Relaxed structures: P63/mmc V2GaC(0001) on P63/mmc Ti2GaN(0001)

1 cell of V2GaC(0001) on 1 of Ti2GaN(0001), with [1-210] along [11-20]; the film is strained by +2.8% and +2.8% in the plane and −2.2% along its normal. The learned potential PET-MAD placed the film on the substrate, for up to three pairs of terminations. DFT then relaxed up to 6 Å on each side of the interface, with the rest of the substrate held and the rest of the film rigid, and the same atoms of each slab alone.

The interface (2 C, 4 Ga, 2 N, 4 Ti and 4 V atoms), relaxed in r2SCAN+rVV10:
16
Lattice="2.993 0 0 -1.4965 2.592 0 0 0 38.4" pbc="T T F"
Ga -0.003 1.727 7.314
Ti 1.493 0.864 9.471
N 2.988 0.001 10.624
Ti -0.005 1.729 11.78
Ga 1.496 0.864 13.914
Ti -0.002 1.727 16.048
N 1.495 2.59 17.201
Ti 1.497 0.861 18.366
V -0.016 1.729 20.691
C 1.483 2.591 21.758
V 1.486 0.862 22.846
Ga -0.017 1.728 24.889
V 1.483 0.862 26.937
C 1.482 2.59 28
V -0.013 1.727 29.061
Ga 1.485 0.866 31.101

The slab of P63/mmc Ti2GaN(0001) alone (2 Ga, 2 N and 4 Ti atoms), relaxed in r2SCAN+rVV10:
8
Lattice="2.993 0 0 -1.4965 2.592 0 0 0 25.6" pbc="T T F"
Ga -0.003 1.727 7.293
Ti 1.493 0.864 9.45
N 2.988 0.001 10.603
Ti -0.005 1.729 11.759
Ga 1.496 0.864 13.893
Ti 0.003 1.726 16.051
N 1.497 2.591 17.198
Ti 1.493 0.864 18.325

The strained slab of P63/mmc V2GaC(0001) alone (2 C, 2 Ga and 4 V atoms), relaxed in r2SCAN+rVV10:
8
Lattice="2.993 0 0 -1.4965 2.592 0 0 0 24" pbc="T T F"
V -0.018 1.723 6.835
C 1.479 2.587 7.814
V 1.478 0.859 8.91
Ga -0.017 1.722 10.975
V 1.48 0.858 13.014
C 1.479 2.586 14.077
V -0.016 1.723 15.139
Ga 1.482 0.862 17.179

The interface (2 C, 4 Ga, 2 N, 4 Ti and 4 V atoms), relaxed in r2SCAN+rVV10:
16
Lattice="2.993 0 0 -1.4965 2.592 0 0 0 38.4" pbc="T T F"
Ga -0.003 1.727 7.42
Ti 1.493 0.864 9.577
N 2.988 0.001 10.73
Ti -0.005 1.729 11.886
Ga 1.496 0.864 14.021
Ti -0.004 1.73 16.17
N 2.99 0.001 17.317
Ti 1.494 0.864 18.473
Ga -0.006 1.73 20.619
V 1.495 0.863 22.676
C 2.988 0.001 23.739
V -0.008 1.73 24.81
Ga 1.491 0.864 26.854
V -0.004 1.73 28.927
C 1.492 2.592 29.996
V 1.492 0.863 30.982

The strained slab of P63/mmc V2GaC(0001) alone (2 C, 2 Ga and 4 V atoms), relaxed in r2SCAN+rVV10:
8
Lattice="2.993 0 0 -1.4965 2.592 0 0 0 24" pbc="T T F"
Ga 0 1.725 6.824
V 1.495 0.861 8.877
C 1.492 2.591 9.945
V -0.007 1.728 11.011
Ga 1.491 0.861 13.051
V -0.004 1.727 15.124
C 1.492 2.589 16.193
V 1.492 0.86 17.179

The interface (2 C, 4 Ga, 2 N, 4 Ti and 4 V atoms), relaxed in r2SCAN+rVV10:
16
Lattice="2.993 0 0 -1.4965 2.592 0 0 0 38.4" pbc="T T F"
Ti 0.001 1.725 7.459
N 0.001 0.001 8.601
Ti 1.498 0.864 9.746
Ga 0 1.728 11.881
Ti 1.497 0.863 14.023
N 1.496 2.591 15.178
Ti -0.002 1.728 16.336
Ga 1.496 0.862 18.479
V -0.005 1.729 20.54
C 1.494 2.591 21.601
V 1.498 0.86 22.668
Ga -0.007 1.729 24.723
V 1.493 0.863 26.764
C 1.493 2.591 27.827
V -0.002 1.728 28.889
Ga 1.496 0.867 30.928

The slab of P63/mmc Ti2GaN(0001) alone (2 Ga, 2 N and 4 Ti atoms), relaxed in r2SCAN+rVV10:
8
Lattice="2.993 0 0 -1.4965 2.592 0 0 0 25.6" pbc="T T F"
Ti 0.001 1.725 7.29
N 0.001 0.001 8.432
Ti 1.498 0.864 9.577
Ga 0 1.728 11.712
Ti 1.5 0.861 13.852
N -1.494 2.59 15.001
Ti 0.001 1.726 16.18
Ga 1.492 0.865 18.329
